Relaxed structures from a DFT study of one H2 molecule in amorphous SiOₓ with x = 1.75 (modelled as Si40O70)

They can include metastable forms, forms that only their symmetry keeps from distorting, and reference structures, such as a clean host or a free molecule. Many lattices were held, and may come from another functional. Learned potentials proposed many of the starting structures, and made any amorphous part.

A cell of the film with one added H2 (2 H, 70 O and 40 Si atoms), relaxed in r2SCAN+rVV10:
112
Lattice="11.6519 -0.2501 0.1872 -0.25 11.7529 0.1363 0.1864 0.1357 11.909" pbc="T T T"
O 5.39 3.031 0.186
O 11.424 2.79 0.528
Si 6.365 8.531 0.72
O 7.873 3.71 0.968
O 2.216 7.117 1.018
Si 11.211 4.273 1.176
O 7.874 8.45 1.313
Si 2.756 1.559 1.596
Si 9.029 4.494 1.815
O 1.262 0.965 1.922
O 8.691 6.065 2.006
O 5.375 8.247 1.98
O 2.921 3.04 2.252
O 0.302 4.685 2.421
Si 8.686 7.622 2.43
O 4.152 10.449 2.445
Si 2.176 7.859 2.475
O 10.16 8.272 2.483
O 1.073 9.059 2.515
Si 4.208 0.205 2.849
Si 4.212 8.892 2.913
Si 0.212 0.675 3.14
O 5.647 0.94 3.09
O 10.7 1.55 3.333
O 9.129 3.755 3.256
Si 11.264 9.082 3.342
O 10.995 10.683 3.322
O 1.703 6.716 3.531
Si 2.965 3.742 3.716
Si 1.181 5.178 3.683
O 8.161 1.395 3.782
O 4.38 4.537 3.839
O 7.992 7.752 3.888
Si 9.451 2.354 3.98
O 3.485 0.047 4.316
Si 6.624 1.445 4.269
O 6.697 5.519 4.537
O 4.578 8.796 4.495
O 0.978 0.792 4.574
O 2.936 2.565 4.849
O 6.275 2.942 4.766
O 11.227 8.457 4.832
Si 5.601 4.388 4.893
O 0.247 5.164 5.032
Si 7.192 6.974 5.067
Si 2.487 1.016 5.156
O 9.715 2.756 5.527
O 6.5 0.474 5.555
Si 5.339 8.179 5.796
O 2.479 5.488 6.228
O 8.212 6.72 6.315
O 4.996 4.62 6.39
Si 0.885 5.673 6.441
Si 11.148 8.22 6.426
O 4.373 7.169 6.616
O 0.463 7.219 6.704
O 5.653 9.344 6.884
O -0.06 9.912 6.874
Si 7.195 0.434 7.025
O 8.756 0.88 6.999
Si 3.902 5.673 6.966
Si 9.596 2.258 7.053
Si 9.033 7.772 7.273
O 8.238 9.212 7.319
Si 2.522 0.922 7.473
O 11.081 2.039 7.663
O 2.07 2.486 7.704
O 0.473 4.691 7.665
Si 6.87 9.974 7.753
O 6.386 1.475 7.995
O 8.79 3.283 8.02
Si 0.655 3.142 8.128
O 3.939 0.578 8.19
Si -0.004 10.621 8.321
O 1.168 11.716 8.306
H 3.42 9.234 8.417
O 3.678 5.444 8.537
H 2.843 9.076 8.864
Si 5.172 1.214 9.034
O 10.26 11.064 9.034
Si 8.929 6.897 9.422
O 0.27 9.427 9.382
O 6.636 9.804 9.365
Si 8.792 3.844 9.535
O 9.365 5.344 9.474
O 4.607 2.545 9.73
O 0.621 3.023 9.737
O 7.382 7.023 9.897
Si 3.575 5.891 10.078
O 5.774 0.236 10.191
O 7.346 3.807 10.267
O 2.211 6.723 10.352
O 4.8 6.895 10.394
O 9.751 2.998 10.504
O 9.909 7.643 10.469
Si 6.685 10.889 10.585
Si 9.79 11.31 10.586
O 8.183 11.55 10.623
Si 11.036 8.724 10.852
Si 11.142 2.362 11
O 3.582 4.557 11.013
O 10.873 0.779 11.089
Si 6.263 6.986 11.077
Si 4.209 3.071 11.205
O 10.25 10.01 11.446
Si 1.371 7.007 11.704
O 0.447 8.328 11.667
Si 6.875 4.09 11.807
O 3.204 2.001 11.917
O 0.396 5.74 11.894
O 6.462 5.639 11.959
O 6.364 10.149 11.979

A cell of the film with one added H2 (2 H, 70 O and 40 Si atoms), relaxed in r2SCAN+rVV10:
112
Lattice="11.6519 -0.2501 0.1872 -0.25 11.7529 0.1363 0.1864 0.1357 11.909" pbc="T T T"
O 5.392 3.022 0.194
O 11.428 2.796 0.532
Si 6.364 8.527 0.73
O 7.875 3.706 0.972
O 2.221 7.117 1.021
Si 11.214 4.28 1.177
O 7.873 8.453 1.322
Si 2.756 1.555 1.602
Si 9.031 4.494 1.817
O 1.263 0.959 1.927
O 8.688 6.064 2.006
O 5.376 8.242 1.991
O 2.914 3.038 2.254
O 0.301 4.693 2.425
Si 8.687 7.62 2.435
Si 2.178 7.86 2.477
O 10.163 8.266 2.486
O 1.074 9.061 2.516
O 4.154 10.446 2.457
Si 4.212 0.203 2.856
Si 4.213 8.888 2.924
Si 0.214 0.67 3.146
O 5.652 0.936 3.089
O 10.706 1.55 3.344
O 9.135 3.754 3.256
Si 11.264 9.08 3.344
O 10.992 10.68 3.326
O 1.705 6.72 3.535
Si 2.961 3.743 3.716
Si 1.18 5.183 3.688
O 8.166 1.394 3.783
O 4.379 4.533 3.836
O 7.998 7.744 3.896
Si 9.454 2.355 3.984
O 3.494 0.051 4.327
Si 6.629 1.44 4.27
O 6.694 5.514 4.537
O 4.575 8.786 4.507
O 0.983 0.78 4.58
O 6.276 2.937 4.765
O 11.233 8.455 4.835
O 2.93 2.569 4.851
Si 5.599 4.382 4.891
O 0.25 5.173 5.038
Si 7.19 6.968 5.071
Si 2.49 1.019 5.162
O 9.71 2.761 5.531
O 6.506 0.468 5.555
Si 5.343 8.174 5.807
O 2.483 5.499 6.234
O 8.202 6.708 6.324
O 4.992 4.607 6.389
Si 0.888 5.682 6.448
Si 11.137 8.218 6.429
H 2.614 9.72 6.485
O 4.391 7.16 6.639
O 0.467 7.229 6.711
O 5.668 9.336 6.894
Si 7.196 0.429 7.027
O 8.754 0.886 7.007
Si 3.908 5.664 6.974
Si 9.594 2.264 7.057
H 2.954 9.627 7.142
O 11.54 9.672 7.063
Si 9.03 7.757 7.279
O 8.248 9.203 7.332
Si 2.516 0.927 7.477
O 11.082 2.048 7.663
O 2.071 2.493 7.708
O 0.476 4.698 7.671
Si 6.882 9.97 7.761
O 6.374 1.463 7.994
O 8.788 3.288 8.027
Si 0.655 3.148 8.132
O 3.922 0.569 8.211
Si -0.025 10.633 8.321
O 1.142 11.731 8.295
O 3.683 5.428 8.544
Si 5.166 1.206 9.041
O 10.244 11.072 9.048
Si 8.938 6.891 9.431
O 0.276 9.444 9.38
O 6.647 9.807 9.374
Si 8.792 3.839 9.545
O 9.371 5.337 9.497
O 4.609 2.541 9.736
O 0.617 3.023 9.74
O 7.394 7.022 9.913
Si 3.582 5.883 10.083
O 5.773 0.232 10.198
O 7.344 3.802 10.273
O 2.223 6.721 10.353
O 4.809 6.889 10.391
O 9.747 2.984 10.51
O 9.925 7.644 10.463
Si 6.686 10.888 10.597
Si 9.788 11.312 10.605
O 8.181 11.552 10.652
Si 11.047 8.729 10.849
Si 11.143 2.36 11.007
O 3.588 4.553 11.023
O 10.879 0.777 11.107
Si 6.268 6.981 11.086
Si 4.211 3.064 11.213
O 10.254 10.007 11.455
Si 1.379 7.009 11.702
O 0.462 8.333 11.661
Si 6.875 4.084 11.815
O 3.205 1.994 11.922
O 0.4 5.747 11.895
O 6.458 5.632 11.967
O 6.356 10.143 11.987

A cell of the film with one added H2 (2 H, 70 O and 40 Si atoms), relaxed in r2SCAN+rVV10:
112
Lattice="11.6519 -0.2501 0.1872 -0.25 11.7529 0.1363 0.1864 0.1357 11.909" pbc="T T T"
O 5.389 3.033 0.182
O 11.426 2.788 0.526
Si 6.364 8.536 0.713
O 7.871 3.715 0.966
O 2.209 7.098 1.02
Si 11.212 4.275 1.165
O 7.873 8.446 1.304
Si 2.757 1.56 1.59
Si 9.031 4.495 1.811
O 1.265 0.961 1.917
O 8.693 6.065 2.008
O 5.374 8.252 1.972
O 2.918 3.04 2.247
O 0.304 4.698 2.409
Si 8.683 7.623 2.426
O 4.146 10.45 2.437
Si 2.174 7.854 2.468
O 10.156 8.274 2.479
O 1.071 9.055 2.504
Si 4.212 0.207 2.841
Si 4.208 8.893 2.905
Si 0.216 0.673 3.136
O 5.652 0.939 3.079
O 9.138 3.754 3.25
O 10.705 1.548 3.332
Si 11.263 9.08 3.335
O 10.998 10.681 3.319
O 1.705 6.72 3.535
Si 2.96 3.744 3.71
Si 1.178 5.182 3.678
O 8.163 1.398 3.776
O 4.373 4.542 3.831
O 7.984 7.757 3.882
Si 9.455 2.354 3.977
O 3.493 0.051 4.311
Si 6.626 1.448 4.26
O 6.692 5.523 4.527
O 4.57 8.796 4.489
O 0.985 0.787 4.57
O 2.935 2.568 4.845
O 6.272 2.945 4.753
O 11.228 8.454 4.825
Si 5.597 4.391 4.883
O 0.241 5.165 5.024
Si 7.183 6.978 5.061
Si 2.493 1.018 5.151
O 6.501 0.479 5.548
O 9.716 2.754 5.525
Si 5.328 8.182 5.793
O 2.475 5.487 6.221
O 8.201 6.724 6.309
O 4.993 4.624 6.38
Si 0.88 5.67 6.435
Si 11.143 8.217 6.419
O 4.361 7.175 6.617
O 0.455 7.215 6.7
O 5.645 9.346 6.88
O -0.062 9.907 6.868
Si 7.193 0.436 7.018
O 8.756 0.877 6.996
Si 9.598 2.254 7.05
Si 3.898 5.673 6.96
Si 9.026 7.773 7.267
O 8.232 9.212 7.319
Si 2.529 0.921 7.469
O 11.084 2.033 7.66
O 2.071 2.482 7.702
O 0.471 4.685 7.657
Si 6.862 9.975 7.748
O 6.386 1.481 7.986
O 8.793 3.279 8.019
Si 0.655 3.138 8.124
O 3.943 0.576 8.19
Si 0.003 10.614 8.316
O 1.179 11.704 8.295
O 3.674 5.439 8.53
Si 5.177 1.219 9.03
O 10.27 11.062 9.028
Si 8.932 6.897 9.415
O 0.282 9.424 9.378
O 6.626 9.808 9.361
Si 8.794 3.842 9.533
O 9.365 5.343 9.471
O 4.608 2.549 9.724
O 0.622 3.024 9.733
O 7.386 7.027 9.893
Si 3.576 5.891 10.071
O 5.785 0.249 10.19
O 7.347 3.806 10.264
O 2.218 6.731 10.345
O 4.803 6.896 10.378
O 9.753 2.998 10.504
O 9.915 7.644 10.457
Si 6.69 10.894 10.58
Si 9.797 11.308 10.579
O 8.19 11.548 10.61
Si 11.043 8.722 10.845
H 3.431 9.446 10.87
Si 11.145 2.361 10.997
O 3.582 4.559 11.009
O 10.877 0.778 11.084
Si 6.264 6.99 11.07
Si 4.209 3.073 11.2
H 3.324 9.992 11.369
O 10.257 10.009 11.44
Si 1.371 7.003 11.696
O 0.447 8.323 11.666
Si 6.875 4.093 11.804
O 3.204 2.001 11.911
O 0.395 5.734 11.873
O 6.458 5.641 11.952
O 6.376 10.158 11.978

A cell of the film with one added H2 (2 H, 70 O and 40 Si atoms), relaxed in r2SCAN+rVV10:
112
Lattice="11.6519 -0.2501 0.1872 -0.25 11.7529 0.1363 0.1864 0.1357 11.909" pbc="T T T"
O 5.387 3.035 0.186
O 11.414 2.788 0.53
Si 6.361 8.535 0.717
O 7.869 3.721 0.967
O 2.215 7.127 1.006
Si 11.209 4.273 1.175
O 7.87 8.454 1.308
Si 2.754 1.563 1.596
Si 9.027 4.502 1.815
O 1.259 0.971 1.922
O 8.69 6.072 2.009
O 5.371 8.25 1.978
O 2.92 3.04 2.26
O 0.298 4.682 2.421
Si 8.681 7.63 2.429
O 4.153 10.453 2.446
Si 2.171 7.864 2.466
O 10.154 8.282 2.48
O 1.068 9.063 2.509
Si 4.207 0.21 2.845
Si 4.208 8.895 2.911
Si 0.211 0.681 3.143
O 5.645 0.947 3.086
O 10.698 1.553 3.337
O 9.129 3.76 3.253
Si 11.26 9.086 3.339
O 10.996 10.687 3.327
O 1.698 6.718 3.519
Si 2.962 3.746 3.721
Si 1.177 5.18 3.68
O 8.158 1.401 3.782
O 4.374 4.546 3.839
O 7.984 7.763 3.886
Si 9.449 2.36 3.981
O 3.486 0.055 4.315
Si 6.621 1.452 4.266
O 6.695 5.527 4.528
O 4.57 8.797 4.495
O 0.979 0.8 4.576
O 6.272 2.95 4.761
O 11.223 8.453 4.826
O 2.937 2.573 4.858
Si 5.599 4.397 4.888
O 0.244 5.17 5.028
Si 7.184 6.982 5.064
Si 2.489 1.023 5.158
O 9.711 2.763 5.527
O 6.495 0.483 5.553
Si 5.33 8.185 5.798
O 2.478 5.493 6.224
O 8.203 6.725 6.312
O 4.998 4.633 6.387
Si 0.883 5.677 6.437
Si 11.142 8.22 6.42
O 4.362 7.182 6.624
O 0.46 7.222 6.701
O 5.649 9.351 6.883
O -0.067 9.915 6.862
Si 7.189 0.44 7.023
O 8.75 0.887 7
Si 3.9 5.68 6.965
Si 9.592 2.264 7.053
Si 9.027 7.775 7.27
O 8.235 9.216 7.318
Si 2.52 0.919 7.477
O 11.077 2.043 7.664
O 2.063 2.48 7.711
O 0.473 4.692 7.66
Si 6.866 9.98 7.751
O 6.379 1.479 7.994
O 8.786 3.29 8.021
Si 0.651 3.145 8.129
O 3.934 0.574 8.198
Si -0.009 10.614 8.314
O 1.169 11.702 8.302
O 3.677 5.443 8.534
Si 5.168 1.217 9.037
O 10.259 11.063 9.029
Si 8.92 6.899 9.418
O 0.258 9.41 9.366
O 6.635 9.811 9.364
Si 8.787 3.848 9.537
O 9.363 5.347 9.479
O 4.602 2.549 9.731
O 0.614 3.036 9.738
O 7.37 7.02 9.886
Si 3.571 5.896 10.074
O 5.775 0.243 10.194
O 7.34 3.812 10.267
O 2.207 6.728 10.341
O 4.792 6.906 10.389
O 9.743 2.997 10.505
O 9.886 7.654 10.47
Si 6.686 10.894 10.584
Si 9.792 11.312 10.581
O 8.185 11.552 10.624
Si 11.029 8.722 10.844
Si 11.137 2.366 10.998
O 3.582 4.566 11.012
O 10.878 0.781 11.081
Si 6.257 6.992 11.072
Si 4.206 3.078 11.206
O 10.258 10.015 11.443
H 2.212 10.696 11.404
H 1.7 11.179 11.65
Si 1.368 7.006 11.695
O 0.431 8.314 11.66
Si 6.87 4.097 11.807
O 3.196 2.016 11.919
O 0.406 5.73 11.89
O 6.452 5.645 11.956
O 6.361 10.153 11.978

A cell of the film with one added H2 (2 H, 70 O and 40 Si atoms), relaxed in r2SCAN+rVV10:
112
Lattice="11.6519 -0.2501 0.1872 -0.25 11.7529 0.1363 0.1864 0.1357 11.909" pbc="T T T"
O 5.332 3.049 0.214
O 11.369 2.807 0.556
Si 6.301 8.547 0.746
O 7.813 3.731 0.996
O 2.158 7.134 1.042
Si 11.154 4.292 1.199
O 7.811 8.466 1.335
Si 2.699 1.571 1.619
Si 8.972 4.514 1.841
O 1.206 0.975 1.946
O 8.634 6.084 2.036
O 5.314 8.263 2.007
O 2.857 3.051 2.281
O 0.242 4.709 2.445
Si 8.623 7.642 2.456
Si 2.116 7.879 2.497
O 10.096 8.293 2.51
O 1.01 9.077 2.533
O 4.105 10.467 2.482
Si 4.156 0.225 2.874
Si 4.152 8.909 2.942
O 5.593 0.964 3.111
Si 0.157 0.692 3.166
O 9.077 3.774 3.281
O 10.648 1.569 3.361
Si 11.203 9.1 3.366
O 10.936 10.701 3.351
O 1.645 6.737 3.555
Si 2.902 3.76 3.74
Si 1.121 5.199 3.707
O 8.107 1.416 3.807
O 4.317 4.556 3.861
O 7.925 7.774 3.913
Si 9.397 2.374 4.007
O 3.434 0.073 4.343
Si 6.57 1.467 4.292
O 4.51 8.805 4.526
O 0.925 0.808 4.6
O 6.634 5.54 4.557
O 6.218 2.964 4.788
O 2.874 2.589 4.88
Si 5.54 4.408 4.914
O 11.172 8.473 4.856
O 0.187 5.186 5.055
Si 7.126 6.994 5.092
Si 2.433 1.038 5.183
O 6.444 0.497 5.579
O 9.659 2.774 5.554
Si 5.273 8.196 5.829
O 2.42 5.509 6.25
O 8.147 6.738 6.338
O 4.935 4.64 6.411
Si 11.086 8.236 6.45
Si 0.825 5.692 6.465
O 0.402 7.237 6.731
O 4.31 7.19 6.658
O 5.59 9.364 6.912
Si 7.137 0.452 7.049
O 8.698 0.899 7.027
Si 3.842 5.689 6.993
Si 9.54 2.275 7.08
O 11.527 9.678 7.087
Si 8.97 7.788 7.296
O 8.177 9.229 7.346
Si 2.466 0.939 7.5
O 11.026 2.055 7.689
O 2.013 2.502 7.733
O 0.415 4.707 7.688
Si 6.809 9.992 7.778
O 6.325 1.492 8.02
O 8.735 3.3 8.049
O 3.878 0.591 8.225
Si 0.598 3.159 8.155
Si -0.062 10.636 8.347
O 1.111 11.728 8.326
O 3.615 5.45 8.562
Si 5.114 1.232 9.062
O 10.203 11.08 9.062
Si 8.871 6.915 9.445
O 0.219 9.444 9.407
O 6.578 9.825 9.392
O 9.305 5.361 9.505
Si 8.735 3.86 9.564
O 4.55 2.564 9.757
O 0.563 3.042 9.763
O 7.324 7.045 9.921
Si 3.516 5.906 10.102
O 5.717 0.255 10.22
O 7.288 3.82 10.294
O 2.156 6.743 10.373
O 4.743 6.911 10.408
O 9.695 3.017 10.534
O 9.851 7.664 10.488
Si 6.629 10.907 10.613
Si 9.734 11.327 10.614
O 8.127 11.566 10.655
Si 10.98 8.741 10.874
Si 11.087 2.379 11.027
O 3.525 4.576 11.041
O 10.817 0.797 11.117
Si 6.204 7.004 11.099
Si 4.151 3.089 11.232
H 3.018 10.618 11.438
O 10.197 10.027 11.473
Si 1.315 7.023 11.725
O 0.386 8.341 11.693
Si 6.817 4.108 11.834
H 2.388 10.38 11.76
O 3.146 2.019 11.942
O 0.341 5.755 11.914
O 6.402 5.656 11.98
O 6.3 10.166 12.005

A cell of the film with one added H2 (2 H, 70 O and 40 Si atoms), relaxed in r2SCAN+rVV10:
112
Lattice="11.6519 -0.2501 0.1872 -0.25 11.7529 0.1363 0.1864 0.1357 11.909" pbc="T T T"
O 5.43 3.026 0.189
O 11.466 2.77 0.528
Si 6.408 8.522 0.707
O 7.91 3.71 0.974
O 2.255 7.105 1.007
Si 11.255 4.257 1.169
O 7.915 8.428 1.296
H 8.222 11.485 1.466
H 9.16 -0.146 1.586
Si 2.804 1.554 1.595
Si 9.075 4.485 1.816
O 1.311 0.961 1.928
O 8.75 6.058 2.012
O 5.417 8.245 1.968
O 2.971 3.034 2.251
O 0.349 4.673 2.412
Si 8.729 7.617 2.424
O 4.194 10.443 2.439
Si 2.216 7.849 2.462
O 10.197 8.281 2.475
O 1.114 9.05 2.505
Si 4.259 0.199 2.843
Si 4.251 8.884 2.902
Si 0.265 0.672 3.149
O 5.703 0.926 3.082
O 10.746 1.541 3.342
O 9.179 3.746 3.256
Si 11.307 9.076 3.337
O 11.05 10.679 3.333
O 1.746 6.708 3.521
Si 3.009 3.74 3.713
Si 1.223 5.17 3.675
O 8.208 1.394 3.809
O 4.417 4.547 3.833
O 8.027 7.751 3.878
Si 9.5 2.351 3.991
O 3.537 0.046 4.311
Si 6.666 1.44 4.271
O 6.742 5.514 4.525
O 4.61 8.78 4.486
O 1.032 0.794 4.581
O 2.991 2.565 4.849
O 6.305 2.939 4.754
O 11.268 8.438 4.822
Si 5.641 4.389 4.883
O 0.287 5.159 5.021
Si 7.228 6.971 5.057
Si 2.545 1.016 5.156
O 9.772 2.759 5.535
O 6.528 0.474 5.559
Si 5.372 8.172 5.789
O 2.52 5.482 6.218
O 8.248 6.717 6.304
O 5.04 4.623 6.382
Si 0.925 5.662 6.432
Si 11.187 8.207 6.417
O 4.406 7.17 6.621
O 0.5 7.206 6.699
O 5.692 9.343 6.867
O -0.011 9.898 6.858
Si 7.237 0.428 7.022
O 8.798 0.872 6.986
Si 3.942 5.668 6.96
Si 9.642 2.247 7.055
Si 9.071 7.764 7.265
O 8.276 9.203 7.32
Si 2.575 0.913 7.471
O 11.125 2.022 7.67
O 2.113 2.472 7.707
O 0.515 4.676 7.653
Si 6.905 9.966 7.744
O 6.436 1.47 7.999
O 8.832 3.265 8.026
Si 0.698 3.131 8.127
O 3.989 0.569 8.191
Si 0.049 10.603 8.307
O 1.227 11.691 8.293
O 3.714 5.428 8.529
Si 5.221 1.21 9.036
O 10.314 11.05 9.014
Si 8.97 6.884 9.411
O 0.322 9.409 9.367
O 6.658 9.792 9.354
Si 8.833 3.83 9.539
O 9.403 5.33 9.472
O 4.652 2.539 9.73
O 0.663 3.026 9.736
O 7.423 7.014 9.886
Si 3.614 5.88 10.069
O 5.821 0.232 10.193
O 7.387 3.794 10.27
O 2.252 6.713 10.341
O 4.84 6.886 10.377
O 9.791 2.988 10.512
O 9.952 7.632 10.453
Si 6.73 10.88 10.57
Si 9.838 11.298 10.564
O 8.229 11.536 10.582
Si 11.081 8.71 10.835
Si 11.186 2.35 10.996
O 3.624 4.55 11.009
O 10.923 0.766 11.066
Si 6.302 6.979 11.064
Si 4.252 3.065 11.205
O 10.296 9.998 11.426
Si 1.41 6.992 11.692
O 0.484 8.311 11.658
Si 6.915 4.085 11.809
O 3.245 1.995 11.915
O 0.44 5.722 11.883
O 6.5 5.634 11.951
O 6.422 10.145 11.971

A cell of the film with one added H2 (2 H, 70 O and 40 Si atoms), relaxed in r2SCAN+rVV10:
112
Lattice="11.7108 -0.0934 -0.024 -0.0935 11.9076 -0.0671 -0.0239 -0.0672 11.7924" pbc="T T T"
Si 10.563 4.686 0
O 1.141 8.415 -0.005
O 2.135 5.92 0.228
Si 7.89 5.981 0.164
O 11.222 6.173 0.157
O 0.189 1.278 0.405
O 4.126 4.183 0.412
O 9.009 4.835 0.431
Si 8.365 0.306 0.529
Si 5.734 3.975 0.515
O 6.446 5.421 0.598
O 10.616 10.046 0.71
O 6.854 11.484 0.833
Si 6.285 9.956 0.853
O 11.336 3.683 0.973
O 8.243 7.309 0.991
Si 0.327 2.428 1.524
O 4.813 9.912 1.542
O 1.918 2.64 1.749
O 8.942 0.979 1.892
O 5.98 3.215 1.933
Si 7.734 8.493 1.968
Si 10.494 9.841 2.32
O 2.667 8.662 2.589
O 9.049 9.178 2.624
O 11.239 1.869 2.842
O -0.006 8.984 2.8
Si 3.853 9.761 2.822
Si 2.819 3.059 3.044
Si 9.992 0.864 3.135
O 3.15 11.197 3.108
O 10.512 11.261 3.112
O 6.848 7.848 3.16
Si 5.095 3.581 3.263
O 2.106 4.435 3.512
Si 1.326 8.413 3.501
O 5.16 5.19 3.556
O 1.091 6.842 3.849
O 2.648 1.792 4.063
O 4.797 9.311 4.073
Si 3.302 0.36 4.392
O 9.211 1.265 4.506
Si 5.925 8.185 4.451
O 5.721 2.89 4.598
Si 1.884 5.62 4.568
O 4.872 0.475 4.774
Si 4.894 6.138 4.863
O 1.588 9.23 4.854
O 3.285 6.244 5.097
H 10.048 8.314 5.36
Si 5.853 1.548 5.515
H 10.199 9.037 5.463
O 6.928 8.779 5.593
O 2.327 11.704 5.55
Si 8.143 0.937 5.708
O 1.107 4.879 5.782
O 8.099 11.214 5.773
Si 1.979 10.215 6.044
O 5.506 5.404 6.159
Si 7.22 10.077 6.515
O 3.295 9.604 6.78
O 5.771 10.73 6.829
O 5.238 1.76 7.033
O 0.715 10.321 7.035
O 8.586 1.676 7.115
O 7.184 3.882 7.438
Si 0.943 4.506 7.351
Si 6.269 5.202 7.541
O 0.861 7.73 7.493
O 11.125 3.953 7.595
Si 4.458 10.285 7.659
O 1.802 3.229 7.915
O 7.178 6.507 7.855
O 7.965 9.717 7.893
Si 0.348 9.16 8.089
Si 8.218 2.861 8.209
O 10.484 9.058 8.297
O 3.894 11.662 8.294
Si 1.49 6.498 8.351
Si 4.759 1.175 8.475
O 3.115 6.653 8.478
O 9.628 5.812 8.562
Si 10.026 4.236 8.743
O 5.197 5.02 8.742
O 4.946 9.217 8.745
Si 8.36 6.753 8.948
Si 8.988 8.957 8.887
O 3.739 2.174 9.213
Si 2.18 2.551 9.346
O 1.187 9.454 9.422
O 6.027 0.975 9.473
Si 4.149 5.957 9.546
O 1.288 1.259 9.768
O 0.858 6.601 9.841
Si 7.081 2.046 10.116
O 10.619 4.059 10.261
O 4.923 7.16 10.322
Si 4.797 8.768 10.279
O 10.884 11.44 10.316
O 7.819 6.237 10.383
O 8.988 9.629 10.367
O 2.043 3.645 10.545
Si 0.637 0.333 10.934
O 3.384 9.266 10.865
Si 1.802 9.54 10.902
O 6.25 3.131 11.007
O 6.018 9.395 11.117
O 8.09 1.354 11.174
Si 3.027 4.783 11.187
Si 9.781 10.709 11.289
Si 0.898 6.779 11.445
O 1.545 11.063 11.399

A cell of the film with one added H2 (2 H, 70 O and 40 Si atoms), relaxed in r2SCAN+rVV10:
112
Lattice="11.7108 -0.0934 -0.024 -0.0935 11.9076 -0.0671 -0.0239 -0.0672 11.7924" pbc="T T T"
Si 10.566 4.685 -0.003
O 1.153 8.411 0.007
O 2.135 5.913 0.234
Si 7.892 5.985 0.163
O 11.223 6.172 0.157
H 3.879 1.084 0.444
O 0.191 1.281 0.409
O 4.132 4.184 0.415
O 9.008 4.833 0.414
Si 8.362 0.293 0.535
Si 5.74 3.975 0.515
H 4.583 0.862 0.557
O 6.448 5.424 0.595
O 10.61 10.032 0.717
O 6.853 11.469 0.847
Si 6.285 9.94 0.859
O 11.333 3.684 0.978
O 8.255 7.301 1.006
Si 0.326 2.431 1.528
O 4.811 9.889 1.544
O 1.917 2.646 1.751
O 8.941 0.974 1.894
O 5.992 3.222 1.935
Si 7.738 8.483 1.98
Si 10.491 9.837 2.329
O 2.663 8.652 2.595
O 9.046 9.176 2.644
O 11.238 1.87 2.845
O -0.013 8.978 2.817
Si 3.852 9.748 2.825
Si 2.826 3.056 3.043
Si 9.993 0.863 3.136
O 3.151 11.186 3.105
O 10.516 11.262 3.11
O 6.847 7.835 3.167
Si 5.103 3.582 3.264
O 2.116 4.431 3.518
Si 1.324 8.407 3.511
O 5.16 5.191 3.561
O 1.091 6.835 3.856
O 2.654 1.784 4.056
O 4.797 9.302 4.077
Si 3.312 0.354 4.385
O 9.213 1.264 4.508
Si 5.927 8.179 4.459
O 5.731 2.89 4.598
Si 1.888 5.615 4.574
O 4.885 0.474 4.755
Si 4.894 6.133 4.871
O 1.587 9.225 4.863
O 3.286 6.244 5.105
Si 5.857 1.545 5.511
O 6.932 8.781 5.596
O 2.349 11.698 5.551
Si 8.146 0.937 5.711
O 1.113 4.871 5.786
O 8.101 11.214 5.777
Si 1.989 10.212 6.048
O 5.504 5.393 6.165
Si 7.214 10.083 6.516
O 3.299 9.593 6.787
O 5.764 10.736 6.819
O 5.23 1.752 7.025
O 0.732 10.331 7.044
O 8.591 1.674 7.119
O 7.181 3.873 7.447
Si 0.94 4.506 7.355
Si 6.268 5.195 7.546
O 0.862 7.735 7.498
O 11.12 3.955 7.592
Si 4.461 10.283 7.66
O 1.795 3.23 7.924
O 7.181 6.499 7.854
O 7.943 9.725 7.904
Si 0.336 9.165 8.082
Si 8.221 2.856 8.215
O 10.463 9.065 8.232
O 3.893 11.656 8.298
Si 1.489 6.5 8.354
Si 4.757 1.171 8.472
O 3.114 6.649 8.476
O 9.628 5.809 8.577
Si 10.028 4.234 8.746
O 5.197 5.019 8.748
O 4.964 9.217 8.742
Si 8.36 6.756 8.947
Si 8.985 8.958 8.871
O 3.738 2.172 9.207
Si 2.179 2.548 9.351
O 1.135 9.453 9.441
O 6.027 0.975 9.466
Si 4.145 5.955 9.548
O 1.29 1.253 9.773
O 0.864 6.603 9.846
Si 7.081 2.041 10.118
O 10.633 4.053 10.26
O 4.913 7.161 10.325
Si 4.795 8.769 10.274
O 10.879 11.442 10.325
O 7.814 6.263 10.388
O 9.009 9.615 10.358
O 2.048 3.635 10.556
O 3.375 9.275 10.837
Si 0.634 0.333 10.94
Si 1.792 9.539 10.903
O 6.257 3.131 11.007
O 6.015 9.39 11.12
O 8.08 1.336 11.178
Si 3.029 4.779 11.192
Si 9.781 10.698 11.293
O 1.539 11.06 11.407
Si 0.903 6.777 11.451
